Relaxed surfaces of Bi4O9 (R-3m)

Miller indices refer to the conventional cell with roughly a = 9.6 Å, c = 14.7 Å. A slab's termination, or an adsorbate's site, needn't be the most stable one. Unless it was free, the lattice is the bulk crystal's, which may come from another functional.

A (20-25) slab (40 Bi and 90 O atoms), relaxed in r2SCAN with the first 45 atoms held:
130
Lattice="9.6947 0 0 -4.8474 17.1922 0 0 0 26.3337" pbc="T T F"
O -2.962 13.974 11.26
O 2.962 13.974 11.26
O 1.704 1.201 11.384
O 7.99 1.201 11.384
O 4.847 1.383 11.372
Bi 0 16.156 11.373
O 0 13.805 11.466
Bi 3.211 2.698 11.787
Bi 6.483 2.698 11.787
O 4.847 8.783 12.108
O 4.847 4.013 12.202
O 1.704 4.194 12.19
O 7.99 4.194 12.19
Bi 4.847 6.432 12.201
O -1.886 8.613 12.314
O 1.886 8.613 12.314
Bi 3.242 10.141 12.61
Bi 6.453 10.141 12.61
O -1.706 11.597 12.925
O 1.706 11.597 12.925
O 4.847 16.451 12.855
O -1.706 16.171 13.088
O 1.706 16.171 13.088
O 4.847 11.316 13.157
Bi 1.606 0.434 13.403
Bi 8.089 0.434 13.403
O 2.962 1.962 13.699
O 6.733 1.962 13.699
Bi 0 4.143 13.812
O 3.143 6.38 13.823
O 6.552 6.38 13.823
O 0 6.562 13.811
O 0 1.792 13.905
Bi -1.636 7.877 14.226
Bi 1.636 7.877 14.226
O 0 13.962 14.547
O 0 9.192 14.641
O 3.143 9.374 14.629
O 6.552 9.374 14.629
Bi 0 11.611 14.64
O -2.962 13.793 14.753
O 2.962 13.793 14.753
Bi -1.606 15.32 15.049
Bi 1.606 15.32 15.049
O 4.847 4.438 15.294
O -1.147 11.33 6.748
O 6.589 10.532 7.395
O 2.822 15.304 7.424
O -0.146 15.696 7.387
O 1.371 9.783 7.46
Bi -0.027 13.591 7.545
O -2.958 15.517 7.487
Bi 6.598 0.032 7.633
O -1.793 10.67 7.659
O 5.01 6.49 7.82
O 2.513 9.477 7.875
O 4.701 1.179 7.966
Bi -1.719 17.144 7.984
O 1.869 5.82 8.244
O 8.226 1.133 8.315
O 1.559 1.2 8.283
O 7.902 5.685 8.251
Bi 3.322 7.311 8.603
Bi 6.733 7.421 8.594
O -1.657 13.318 8.947
O 1.592 13.25 8.972
O 4.804 13.502 8.955
Bi 4.845 10.895 9.105
O 4.789 8.825 9.277
Bi -3.3 14.781 9.385
Bi 3.147 14.833 9.361
Bi 0.003 1.313 9.721
O 0.023 3.539 9.709
O 1.616 16.285 9.663
O 4.809 16.116 9.839
O 3.005 3.44 9.885
O 6.691 3.382 9.883
O -1.756 16.217 9.872
Bi 8.057 4.927 10.123
Bi 1.625 4.964 10.129
O -0.025 11.285 10.396
O 3.203 6.437 10.534
O 6.554 6.445 10.513
O 3.127 10.985 10.623
O 6.52 10.991 10.579
O 0.003 6.097 10.689
Bi -1.602 12.477 10.982
Bi 1.596 12.461 10.991
O -3.08 16.782 15.371
O 3.073 16.793 15.377
O 1.667 4.099 15.515
O 8.017 4.093 15.56
O -0.005 16.474 15.642
Bi 3.245 5.631 15.865
Bi 6.459 5.627 15.86
O -1.841 7.125 16.129
O 1.833 7.111 16.128
O -1.743 11.557 16.128
O 4.801 11.698 16.196
O 4.851 6.964 16.382
Bi 4.846 9.285 16.382
O 1.592 11.46 16.353
Bi -3.297 13.017 16.622
Bi 3.108 12.928 16.654
O 1.518 14.421 17.022
O -0.055 2.025 17.052
O 4.789 14.317 17.09
O -1.66 14.455 17.065
Bi 4.849 16.604 17.281
Bi 1.572 3.376 17.467
Bi 8.07 3.39 17.548
O 2.954 4.853 17.794
O 6.706 4.892 17.809
O 3.329 9.389 17.765
O 6.419 9.413 17.844
O 2.837 1.905 18.011
O -0.141 9.389 17.977
Bi -1.693 10.649 18.023
Bi 1.732 10.53 18.429
O 6.831 2.097 18.477
O 0.002 4.233 18.548
O -2.952 12.284 18.505
Bi -0.054 14.201 18.459
O 2.854 12.438 18.585
O 3.168 16.462 18.63
O -0.165 12.062 18.672
O -3.276 16.485 18.789
O -0.038 16.838 19.051
Bi 2.936 0.544 19.582
Bi 6.731 0.405 19.67

A (10-11) slab (16 Bi and 36 O atoms), relaxed in r2SCAN:
52
Lattice="7.5013 0 0 -1.2366 7.3987 0 0 0 27.308" pbc="T T F"
O 3.746 0.998 7.277
O 5.898 3.539 7.277
O 2.415 4.306 7.365
O 0.357 6.049 7.369
Bi 0.317 3.973 7.654
Bi 2.399 6.431 7.654
O 0.809 1.943 7.904
O 4.482 6.281 7.904
Bi 4.361 2.659 8.572
O 5.876 1.376 9.675
O 0.357 3.92 9.746
O 2.457 6.4 9.746
Bi 0.529 1.727 9.926
Bi 4.648 6.592 9.926
O -0.776 7.009 10.088
O 2.647 1.833 10.247
O 4.894 4.486 10.247
Bi 0.915 5.577 11.319
O 0.519 2.026 11.964
O 4.352 6.553 11.964
O 2.492 4.241 12.27
Bi 2.56 2.068 12.366
O 4.58 2.473 12.443
Bi 4.647 4.533 12.366
O -0.778 4.771 12.808
O 1.431 7.379 12.808
O 2.361 2.113 14.5
O 4.569 4.722 14.5
Bi 2.468 0.026 14.942
Bi 6.646 4.96 14.942
O -0.789 7.02 14.865
O 1.299 5.252 15.038
O 4.509 0.068 15.344
O 6.94 2.94 15.344
Bi 2.877 3.916 15.989
O 2.381 0.262 17.061
O 6.399 5.007 17.061
O 4.568 2.484 17.22
Bi 4.499 0.367 17.382
Bi 6.645 2.901 17.382
O 6.653 0.718 17.633
O 1.334 3.093 17.562
O 3.434 5.573 17.562
Bi -0.569 6.834 18.736
O 4.219 0.151 19.404
O 6.811 3.212 19.404
Bi 1.393 3.062 19.654
Bi 3.474 5.52 19.654
O 3.434 3.444 19.939
O 1.376 5.186 19.943
O 1.282 1.096 20.031
O 5.395 5.954 20.031
